Relaxed surfaces of Mg2RhZn3 (R-3m)

Miller indices refer to the conventional cell with roughly a = 5.1 Å, c = 12.6 Å. A slab's termination, or an adsorbate's site, needn't be the most stable one. Unless it was free, the lattice is the bulk crystal's, which may come from another functional.

A (11-23) slab (20 Mg, 10 Rh and 30 Zn atoms), relaxed in r2SCAN+rVV10:
60
Lattice="5.1446 0 0 -0.2383 16.6978 0 0 0 25.1518" pbc="T T F"
Zn 1.247 14.757 7.315
Mg 3.996 2.043 8.112
Mg 1.3 10.302 8.096
Zn 4.957 12.848 8.064
Zn 1.374 0.318 8.177
Zn 2.622 4.692 8.2
Zn 3.744 8.435 8.3
Rh 2.363 12.856 8.42
Rh -0.038 4.587 8.506
Mg 3.659 15.548 8.466
Mg 1.15 7.137 8.58
Zn 1.392 2.643 9.204
Zn 3.816 10.908 9.208
Mg 1.255 14.757 10.2
Mg 3.935 6.376 10.25
Zn 0.147 0.736 10.372
Rh 2.714 0.766 10.39
Rh 0.007 9.053 10.393
Zn 2.58 9.082 10.437
Zn 3.855 13.231 10.361
Zn 1.4 4.861 10.483
Mg 3.887 3.407 10.721
Mg 1.18 11.747 10.657
Zn 1.357 7.162 11.545
Zn 3.79 15.529 11.464
Mg 3.944 10.921 12.318
Mg 1.494 2.563 12.354
Rh -0.006 13.604 12.528
Zn 2.574 13.608 12.527
Zn 4.037 1.081 12.576
Zn 0.118 5.252 12.625
Rh 2.697 5.256 12.623
Zn 1.346 9.43 12.576
Mg 3.892 7.939 12.834
Mg 1.198 16.297 12.798
Zn 1.334 11.699 13.606
Zn 4.046 3.331 13.688
Mg 3.949 15.453 14.431
Mg 1.512 7.113 14.494
Zn 0.112 9.778 14.715
Zn 1.291 13.999 14.669
Rh 0.216 1.396 14.762
Zn 2.783 1.427 14.78
Zn 3.981 5.629 14.79
Rh 2.684 9.808 14.759
Mg 3.901 12.485 14.902
Mg 1.436 4.103 14.952
Zn 4.02 7.952 15.944
Zn 1.299 16.217 15.947
Mg 1.542 11.723 16.572
Rh 2.73 14.273 16.645
Mg 4.177 3.312 16.686
Rh 0.328 6.004 16.731
Zn 4.092 10.425 16.852
Mg 4.078 0.119 17.04
Zn 1.555 1.844 16.975
Zn 0.069 14.169 16.952
Zn 2.879 6.012 17.088
Mg 1.391 8.559 17.056
Zn 1.445 4.103 17.836

A (21-31) slab (28 Mg, 14 Rh and 42 Zn atoms), relaxed in r2SCAN+rVV10:
84
Lattice="5.1446 0 0 0.7148 22.1381 0 0 0 25.7568" pbc="T T F"
Zn 4.211 4.996 7.274
Mg 4.156 9.484 7.61
Mg 1.937 20.568 7.576
Zn 2.718 7.01 7.87
Zn 5.705 18.044 7.91
Zn 1.146 1.605 7.98
Zn 4.103 12.647 8.028
Rh 5.328 7.038 8.218
Rh 3.136 18.13 8.223
Mg 1.467 4.471 8.619
Mg 4.291 15.536 8.569
Zn 4.537 20.136 8.61
Zn 1.61 9.055 8.668
Mg 3.875 2.58 9.016
Mg 1.649 13.597 9.073
Zn 2.625 0.062 9.493
Zn 0.406 11.093 9.546
Zn 1.747 16.487 9.47
Rh 0.749 22.123 9.544
Rh 2.964 11.043 9.605
Zn 3.943 5.584 9.693
Mg 4.186 8.471 10.324
Mg 2.007 19.519 10.272
Zn 1.369 2.038 10.439
Zn 4.305 13.087 10.468
Mg 4.348 17.71 10.643
Mg 1.4 6.665 10.704
Zn 4.527 20.66 11.15
Zn 1.568 9.578 11.222
Zn 3.025 15.127 11.249
Rh 2.677 4.076 11.271
Zn 5.244 4.066 11.275
Rh 5.606 15.137 11.253
Mg 3.965 1.489 11.83
Mg 1.749 12.526 11.874
Zn 1.805 17.163 12.041
Zn 4.021 6.071 12.173
Mg 1.931 21.799 12.218
Mg 4.135 10.713 12.283
Rh 3.18 19.211 12.836
Zn 1.346 2.605 12.878
Zn 2.799 8.134 12.903
Rh 5.37 8.137 12.921
Zn 4.275 13.674 12.878
Zn 5.752 19.214 12.854
Mg 1.475 5.549 13.539
Mg 4.415 16.635 13.473
Zn 4.53 21.277 13.583
Zn 1.601 10.185 13.716
Mg 3.871 3.721 13.926
Mg 1.657 14.822 13.883
Zn 2.592 1.143 14.482
Rh 5.159 1.134 14.486
Rh 2.945 12.211 14.504
Zn 5.525 12.221 14.507
Zn 1.838 17.769 14.535
Zn 4.023 6.688 14.607
Mg 4.202 9.638 15.113
Mg 2.006 20.683 15.052
Zn 1.322 3.172 15.318
Zn 4.246 14.261 15.289
Mg 4.365 18.877 15.432
Mg 1.399 7.829 15.485
Zn 4.608 21.764 16.064
Rh 2.657 5.225 16.213
Zn 3.001 16.255 16.211
Rh 5.586 16.305 16.152
Zn 5.211 5.148 16.264
Zn 1.659 10.861 16.287
Mg 3.961 2.63 16.74
Mg 1.757 13.751 16.683
Mg 1.225 0.739 17.138
Zn 4.014 7.212 17.147
Zn 1.797 18.293 17.089
Mg 4.259 11.812 17.187
Rh 5.415 9.218 17.534
Rh 3.223 20.31 17.539
Zn 4.447 14.701 17.729
Zn 1.545 3.605 17.777
Zn 2.846 9.304 17.847
Zn 0.689 20.338 17.887
Mg 4.394 17.864 18.147
Mg 1.469 6.78 18.181
Zn 3.625 0.214 18.483

A (10-11) slab (16 Mg, 8 Rh and 24 Zn atoms), relaxed in r2SCAN+rVV10:
48
Lattice="5.024 0 0 0 8.9791 0 0 0 30.8106" pbc="T T F"
Zn 2.512 5.86 7.198
Mg 0 4.452 7.91
Mg 2.512 8.89 7.92
Zn 1.237 2.198 9.088
Zn 3.787 2.198 9.088
Rh 2.512 4.453 9.21
Zn 1.253 6.755 9.226
Zn 3.771 6.755 9.226
Rh 0 0.013 9.318
Mg 2.512 0.042 10.828
Mg 0 4.507 10.803
Zn 2.512 2.897 11.244
Zn 0 7.434 11.305
Mg 0 1.362 11.825
Mg 2.512 5.848 11.816
Rh 2.512 1.402 13.345
Zn 1.26 3.633 13.34
Zn 3.764 3.633 13.34
Rh 0 5.876 13.313
Zn 1.257 8.128 13.372
Zn 3.767 8.128 13.372
Mg 0 1.441 14.872
Mg 2.512 5.927 14.862
Zn 0 4.35 15.393
Zn 2.512 8.846 15.417
Mg 2.512 2.776 15.939
Mg 0 7.269 15.949
Zn 1.255 5.068 17.439
Zn 3.769 5.068 17.439
Zn 1.252 0.583 17.47
Zn 3.772 0.583 17.47
Rh 0 2.815 17.466
Rh 2.512 7.32 17.497
Mg 2.512 2.854 18.986
Mg 0 7.348 18.994
Zn 2.512 5.761 19.505
Zn 0 1.32 19.566
Mg 0 4.175 19.982
Mg 2.512 8.688 20.008
Rh 2.512 4.204 21.493
Zn 1.259 6.44 21.584
Zn 3.765 6.44 21.584
Rh 0 8.742 21.601
Zn 1.275 2.019 21.723
Zn 3.749 2.019 21.723
Mg 0 4.306 22.89
Mg 2.512 8.743 22.9
Zn 0 7.336 23.613

A (12-35) slab (32 Mg, 16 Rh and 48 Zn atoms), relaxed in r2SCAN+rVV10:
96
Lattice="5.1446 0 0 -0.2383 26.1279 0 0 0 25.3954" pbc="T T F"
Zn 1.339 0.227 7.399
Zn 2.54 9.867 7.79
Mg 0.834 12.353 7.795
Zn -0.053 22.912 7.78
Mg 3.62 25.36 7.776
Zn 1.513 3.13 7.938
Zn 4.02 16.147 7.969
Mg 3.962 7.202 8.145
Rh 5.035 9.803 8.142
Mg 1.33 20.269 8.122
Rh 2.435 22.848 8.102
Zn 1.377 5.489 8.47
Zn 3.875 18.532 8.473
Mg 3.913 4.096 8.986
Zn 2.587 14.391 9.025
Mg 1.278 17.144 8.967
Zn 0.057 1.451 9.141
Zn 1.35 7.958 9.096
Zn 3.874 21.018 9.062
Rh 2.662 1.34 9.232
Rh -0.005 14.403 9.298
Mg 3.836 11.822 9.567
Mg 1.271 24.815 9.618
Zn 3.856 23.391 10.034
Zn 1.337 10.326 10.053
Mg 3.847 8.96 10.513
Mg 1.227 22 10.499
Zn 0.135 6.274 10.578
Rh 2.699 6.308 10.57
Rh 0.062 19.377 10.557
Zn 2.641 19.353 10.567
Zn 1.352 12.798 10.715
Zn 3.832 25.86 10.702
Mg 1.467 3.588 10.813
Mg 3.98 16.672 10.812
Zn 4.041 2.166 11.248
Zn 1.426 15.244 11.204
Mg 1.425 0.711 11.775
Mg 3.887 13.765 11.783
Zn 4.008 4.577 11.949
Zn 1.369 17.644 11.935
Zn 0.083 11.103 12.105
Rh 2.657 11.083 12.075
Rh 0.023 24.143 12.058
Zn 2.606 24.158 12.108
Mg 3.972 21.463 12.246
Mg 1.459 8.388 12.268
Zn 4.011 6.972 12.699
Zn 1.372 20.033 12.696
Mg 1.411 5.542 13.149
Mg 3.924 18.617 13.127
Zn 2.777 2.846 13.287
Rh 0.216 2.861 13.337
Zn 0.155 15.902 13.29
Rh 2.726 15.921 13.321
Zn 1.375 22.428 13.446
Zn 4.014 9.36 13.461
Mg 4.196 0.166 13.62
Mg 1.496 13.239 13.612
Zn 1.342 24.838 14.148
Zn 3.957 11.76 14.191
Mg 1.402 10.333 14.584
Mg 3.915 23.416 14.583
Zn 1.551 1.144 14.693
Zn 4.031 14.207 14.68
Rh 0.176 7.628 14.839
Zn 2.741 7.652 14.828
Zn 0.104 20.731 14.818
Rh 2.684 20.696 14.825
Mg 4.156 5.004 14.896
Mg 1.535 18.045 14.882
Zn 4.045 16.678 15.343
Zn 1.527 3.614 15.361
Mg 4.112 2.189 15.777
Mg 1.547 15.182 15.828
Rh 0.243 12.602 16.097
Rh 2.72 25.664 16.163
Zn 1.509 5.987 16.333
Zn 4.033 19.047 16.299
Zn 0.181 25.554 16.255
Mg 4.104 9.86 16.428
Zn 2.796 12.613 16.37
Mg 1.47 22.908 16.409
Zn 1.508 8.473 16.922
Zn 4.006 21.515 16.926
Rh 2.948 4.156 17.293
Mg 4.053 6.736 17.273
Rh 0.348 17.202 17.254
Mg 1.421 19.802 17.25
Zn 1.363 10.857 17.427
Zn 3.87 23.874 17.457
Mg 1.762 1.645 17.619
Zn 0.291 4.092 17.615
Mg 4.549 14.652 17.601
Zn 2.843 17.137 17.605
Zn 4.282 0.649 17.997

A (21-31) slab (14 Mg, 7 Rh and 21 Zn atoms), relaxed in r2SCAN+rVV10 with the first 16 atoms held:
42
Lattice="5.1446 0 0 -2.2149 11.069 0 0 0 25.5433" pbc="T T F"
Mg 1.432 6.653 10.646
Zn 0.119 4.07 11.247
Rh 2.691 4.07 11.247
Zn 1.584 9.604 11.247
Mg 3.951 1.487 11.849
Zn -1.107 6.105 12.063
Mg -1.021 10.723 12.277
Zn 1.346 2.605 12.878
Rh 0.238 8.139 12.878
Zn 2.811 8.139 12.878
Mg 1.498 5.556 13.48
Zn 1.584 10.174 13.694
Mg 3.885 3.723 13.907
Rh 0 1.14 14.509
Zn 2.572 1.14 14.509
Zn -1.107 6.675 14.509
Zn -0.928 4.993 7.224
Mg -0.985 9.485 7.595
Zn 2.722 7.008 7.84
Zn 1.158 1.57 8.003
Rh 0.191 7.034 8.182
Mg 1.474 4.447 8.578
Zn 1.613 9.05 8.674
Mg 3.882 2.553 9.016
Zn 2.632 0.033 9.53
Zn 3.954 5.55 9.633
Rh -2.173 11.042 9.593
Mg -0.935 8.48 10.297
Zn 1.38 2.024 10.451
Mg -0.95 9.63 15.092
Zn 1.317 3.18 15.296
Mg 1.402 7.825 15.446
Zn 0.074 5.174 16.198
Rh 2.663 5.232 16.154
Zn 1.652 10.852 16.271
Mg 3.967 2.672 16.699
Zn -1.137 7.215 17.08
Mg 1.32 0.734 17.179
Rh 0.264 9.207 17.511
Zn 1.511 3.631 17.735
Zn 2.84 9.291 17.826
Mg 1.464 6.771 18.141

A (11-23) slab (10 Mg, 5 Rh and 15 Zn atoms), relaxed in r2SCAN+rVV10 with the first 12 atoms held:
30
Lattice="5.1446 0 0 2.4531 8.3489 0 0 0 24.3023" pbc="T T F"
Mg 3.951 6.397 10.182
Rh 2.691 0.721 10.414
Zn 5.264 0.721 10.414
Zn 6.49 4.895 10.414
Mg 3.885 3.393 10.645
Zn 6.49 7.163 11.495
Mg 1.498 2.583 12.344
Zn 4.037 1.081 12.576
Rh 2.691 5.256 12.576
Zn 5.264 5.256 12.576
Mg 3.885 7.928 12.808
Zn 4.037 3.349 13.657
Zn 3.929 6.413 7.296
Mg 3.972 1.988 8.087
Zn 2.499 4.526 8.109
Zn 1.353 0.301 8.202
Rh 5.049 4.532 8.427
Mg 6.342 7.186 8.485
Zn 1.352 2.6 9.257
Mg 6.635 7.109 14.466
Zn 2.787 1.41 14.721
Zn 3.984 5.656 14.715
Rh 5.362 1.433 14.788
Mg 1.449 4.131 14.952
Zn 3.978 7.908 15.982
Mg 4.235 3.373 16.615
Rh 5.416 5.963 16.681
Zn 1.652 2.024 16.876
Zn 2.759 5.852 16.987
Mg 4.062 0.169 17.052

A (01-15) slab (20 Mg, 10 Rh and 30 Zn atoms), relaxed in r2SCAN+rVV10:
60
Lattice="5.024 0 0 0 16.8092 0 0 0 25.3378" pbc="T T F"
Zn 2.512 3.36 7.298
Mg 0 7.033 7.937
Mg 2.512 15.316 7.968
Zn 1.293 1.311 8.212
Zn 3.731 1.311 8.212
Zn 1.191 9.816 8.307
Zn 3.833 9.816 8.307
Rh 2.512 5.51 8.404
Mg 0 4.081 8.541
Rh 0 13.814 8.457
Mg 2.512 12.407 8.628
Zn 2.512 7.904 9.247
Zn 0 16.232 9.211
Mg 2.512 3.295 10.15
Mg 0 11.672 10.169
Rh 0 1.792 10.402
Zn 1.252 6.045 10.492
Zn 3.772 6.045 10.492
Rh 2.512 10.197 10.496
Zn 1.259 14.402 10.512
Zn 3.765 14.402 10.512
Mg 2.512 0.31 10.751
Mg 0 8.72 10.828
Zn 0 4.127 11.555
Zn 2.512 12.515 11.625
Mg 2.512 7.939 12.319
Mg 0 16.349 12.271
Zn 1.252 2.238 12.629
Zn 3.772 2.238 12.629
Rh 0 6.444 12.669
Zn 1.252 10.649 12.709
Zn 3.772 10.649 12.709
Rh 2.512 14.849 12.669
Mg 2.512 4.949 13.019
Mg 0 13.348 13.066
Zn 2.512 0.372 13.713
Zn 0 8.761 13.783
Mg 0 4.167 14.51
Mg 2.512 12.578 14.587
Rh 2.512 2.691 14.842
Zn 1.252 6.843 14.846
Zn 3.772 6.843 14.846
Zn 1.259 15.295 14.826
Zn 3.765 15.295 14.826
Rh 0 11.096 14.935
Mg 0 1.216 15.169
Mg 2.512 9.593 15.187
Zn 2.512 4.984 16.091
Zn 0 13.465 16.127
Mg 2.512 0.481 16.709
Mg 0 8.807 16.797
Rh 2.512 7.378 16.934
Rh 0 15.883 16.88
Zn 1.191 3.072 17.03
Zn 3.833 3.072 17.03
Zn 1.293 11.577 17.125
Zn 3.731 11.577 17.125
Mg 0 5.855 17.401
Mg 2.512 14.381 17.37
Zn 2.512 9.528 18.04

A (01-12) slab (8 Mg, 4 Rh and 12 Zn atoms), relaxed in r2SCAN+rVV10 with the first 9 atoms held:
24
Lattice="5.024 0 0 0 5.1446 0 0 0 27.8581" pbc="T T F"
Mg 2.512 1.432 11.619
Rh 0 0.238 12.56
Zn 0 2.811 12.56
Mg 2.512 4.189 13.501
Zn 1.256 1.584 14.357
Zn 3.768 1.584 14.357
Mg 0 4.123 15.212
Zn 2.512 0.357 16.154
Rh 2.512 2.93 16.154
Zn 1.193 1.464 7.24
Zn 3.831 1.464 7.24
Mg 0 3.919 8.026
Zn 2.512 0.079 8.884
Rh 2.512 2.676 8.997
Mg 0 1.489 9.959
Zn 1.256 4.051 10.758
Zn 3.768 4.051 10.758
Mg 0 1.719 17.085
Zn 1.245 4.244 17.943
Zn 3.779 4.244 17.943
Mg 2.512 1.76 18.795
Rh 0 0.463 19.629
Zn 0 2.97 19.948
Mg 2.512 4.666 20.56

A (02-21) slab (20 Mg, 10 Rh and 30 Zn atoms), relaxed in r2SCAN+rVV10:
60
Lattice="8.9791 0 0 2.811 9.6468 0 0 0 25.0623" pbc="T T F"
Rh 8.948 0.018 7.559
Zn 2.296 0.642 8.132
Zn 6.646 0.671 8.095
Mg 5.85 3.532 8.081
Zn 4.395 7.877 8.126
Mg 7.253 8.356 8.103
Zn 3.069 3.091 8.238
Zn 3.724 5.386 8.237
Zn 8.073 5.51 8.157
Mg 8.961 2.536 8.508
Mg 10.419 7.521 8.501
Rh 4.485 1.27 9.321
Rh 5.898 6.174 9.307
Mg 10.359 4.83 10.13
Mg 8.925 0.019 10.158
Zn 2.222 1.981 10.348
Zn 3.618 6.779 10.336
Zn 6.702 1.964 10.402
Zn 7.455 4.371 10.352
Zn 8.179 6.771 10.371
Zn 8.841 9.212 10.423
Mg 4.514 3.921 10.73
Mg 5.925 8.737 10.711
Rh 8.972 2.616 11.456
Rh 10.385 7.444 11.462
Mg 4.446 1.313 12.246
Mg 5.867 6.148 12.233
Zn 1.542 0.859 12.531
Zn 6.746 3.311 12.525
Zn 2.948 5.682 12.531
Zn 3.669 8.088 12.51
Zn 8.129 8.053 12.537
Zn 2.227 3.277 12.552
Mg 7.617 0.405 12.816
Mg 9.008 5.216 12.83
Rh 4.489 3.92 13.601
Rh 5.902 8.749 13.607
Mg 10.361 7.444 14.333
Mg 8.949 2.628 14.351
Zn 6.034 2.153 14.639
Zn 2.277 4.585 14.726
Zn 6.695 4.594 14.691
Zn 7.419 6.993 14.71
Zn 3.673 9.383 14.715
Zn 8.172 9.401 14.661
Mg 3.138 1.699 14.904
Mg 4.516 6.535 14.932
Rh 7.578 0.448 15.741
Rh 8.976 5.19 15.755
Mg 4.455 3.844 16.561
Mg 5.913 8.829 16.554
Zn 2.171 5.978 16.826
Zn 2.826 8.274 16.824
Zn 0.788 1.076 16.93
Zn 1.5 3.488 16.937
Zn 6.801 5.854 16.905
Zn 5.417 1.047 16.967
Mg 7.621 3.008 16.96
Mg 9.024 7.832 16.981
Rh 3.115 1.7 17.503

A (31-42) slab (18 Mg, 9 Rh and 27 Zn atoms), relaxed in r2SCAN+rVV10 with the first 22 atoms held:
54
Lattice="5.1446 0 0 0.4765 15.2264 0 0 0 25.5756" pbc="T T F"
Mg 1.67 15.167 10.727
Zn 1.346 2.939 11.009
Zn 1.584 10.553 11.009
Mg 1.498 5.938 11.292
Rh 2.93 12.663 11.602
Zn 5.502 12.663 11.602
Mg 3.885 4.161 11.913
Zn 4.037 7.16 12.195
Zn 4.275 14.774 12.195
Mg 4.189 10.159 12.477
Zn 2.572 1.658 12.788
Rh 5.145 1.658 12.788
Mg 1.432 8.382 13.098
Zn 1.346 3.768 13.381
Zn 1.584 11.381 13.381
Mg 1.736 14.38 13.663
Rh 2.691 5.879 13.973
Zn 5.264 5.879 13.973
Mg 4.123 12.603 14.284
Zn 3.799 0.376 14.566
Zn 4.037 7.989 14.566
Mg 3.951 3.375 14.849
Mg 3.923 2.374 7.38
Zn 3.893 5.384 7.439
Zn 4.457 13.132 7.522
Zn 2.964 15.208 7.912
Rh 5.106 0.042 8.229
Zn 1.373 2.102 8.516
Mg 1.365 6.71 8.462
Zn 1.38 9.812 8.625
Mg 1.717 12.742 8.913
Zn 0.152 4.22 9.212
Rh 2.701 4.202 9.22
Mg 4.107 10.913 9.547
Zn 4.051 6.348 9.794
Zn 4.194 13.962 9.837
Mg 3.964 1.715 10.182
Zn 2.825 8.46 10.337
Rh 5.39 8.438 10.422
Zn 2.779 10.081 15.24
Rh 5.37 10.12 15.187
Mg 1.17 1.61 15.364
Zn 1.412 4.708 15.879
Zn 1.578 12.205 15.878
Mg 1.531 7.628 15.986
Rh 2.915 14.32 16.25
Zn 5.507 14.253 16.431
Mg 4.011 5.745 16.679
Zn 4.227 8.712 16.937
Mg 4.132 11.875 17.035
Zn 3.78 1.123 17.09
Rh 5.171 3.179 17.27
Zn 2.608 3.281 17.563
Mg 1.259 0.806 18.119

A (12-35) slab (16 Mg, 8 Rh and 24 Zn atoms), relaxed in r2SCAN+rVV10 with the first 19 atoms held:
48
Lattice="5.1446 0 0 2.4531 13.064 0 0 0 24.9183" pbc="T T F"
Mg 1.498 3.583 10.362
Zn 4.037 2.14 10.839
Mg 1.432 0.697 11.316
Zn 4.037 4.555 11.53
Rh 2.691 11.087 11.53
Zn 5.264 11.087 11.53
Mg 6.642 8.413 11.743
Zn 4.037 6.97 12.221
Mg 1.432 5.527 12.698
Zn 2.811 2.853 12.912
Rh 5.383 2.853 12.912
Zn 4.037 9.385 12.912
Mg 4.189 0.179 13.125
Zn 4.037 11.8 13.603
Mg 6.577 10.358 14.08
Zn 1.584 1.152 14.293
Zn 2.811 7.684 14.293
Rh 5.383 7.684 14.293
Mg 4.189 5.01 14.507
Zn 2.57 9.836 7.269
Mg 6.011 12.36 7.314
Zn 1.558 3.082 7.502
Rh 5.066 9.777 7.612
Mg 3.987 7.162 7.66
Zn 1.393 5.457 8.01
Mg 3.943 4.056 8.541
Zn 5.266 1.363 8.599
Zn 6.519 7.933 8.61
Rh 2.678 1.348 8.847
Mg 3.852 11.824 9.044
Zn 6.515 10.323 9.51
Mg 3.883 8.952 9.988
Zn 5.303 6.249 10.114
Rh 2.729 6.292 10.102
Zn 6.52 12.796 10.201
Zn 1.542 3.612 14.946
Mg 4.14 2.177 15.375
Zn 2.873 12.469 15.744
Rh 5.41 12.559 15.675
Zn 1.558 6.017 15.811
Mg 4.164 9.857 15.89
Zn 6.709 8.461 16.41
Mg 4.094 6.792 16.803
Rh 2.974 4.205 16.853
Zn 6.581 10.796 16.98
Mg 1.764 1.649 17.177
Zn 5.463 4.157 17.166
Zn 4.276 0.545 17.536

A (01-12) slab (16 Mg, 8 Rh and 24 Zn atoms), relaxed in r2SCAN+rVV10:
48
Lattice="5.024 0 0 0 10.2891 0 0 0 28.7136" pbc="T T F"
Zn 1.194 6.544 7.233
Zn 3.83 6.544 7.233
Mg 0 3.849 8.082
Mg 0 8.942 8.115
Zn 2.512 0.18 8.782
Zn 2.512 5.19 8.866
Rh 2.512 7.861 8.95
Rh 2.512 2.642 9.137
Mg 0 1.462 9.866
Mg 0 6.607 9.965
Zn 1.263 9.196 10.735
Zn 3.761 9.196 10.735
Zn 1.257 4.069 10.784
Zn 3.767 4.069 10.784
Mg 2.512 1.416 11.607
Mg 2.512 6.598 11.621
Rh 0 0.246 12.526
Zn 0 2.823 12.574
Rh 0 5.395 12.569
Zn 0 7.967 12.558
Mg 2.512 4.195 13.515
Mg 2.512 9.331 13.499
Zn 1.259 1.562 14.344
Zn 3.765 1.562 14.344
Zn 1.253 6.751 14.37
Zn 3.771 6.751 14.37
Mg 0 4.117 15.198
Mg 0 9.27 15.215
Rh 2.512 2.918 16.145
Zn 2.512 5.489 16.14
Zn 2.512 0.346 16.155
Rh 2.512 8.067 16.188
Mg 0 1.715 17.093
Mg 0 6.896 17.106
Zn 1.255 4.244 17.93
Zn 3.769 4.244 17.93
Zn 1.249 9.406 17.979
Zn 3.775 9.406 17.979
Mg 2.512 1.705 18.749
Mg 2.512 6.851 18.847
Rh 0 5.671 19.576
Rh 0 0.452 19.763
Zn 0 3.122 19.848
Zn 0 8.132 19.932
Mg 2.512 4.463 20.631
Mg 2.512 9.66 20.599
Zn 1.318 1.769 21.48
Zn 3.706 1.769 21.48
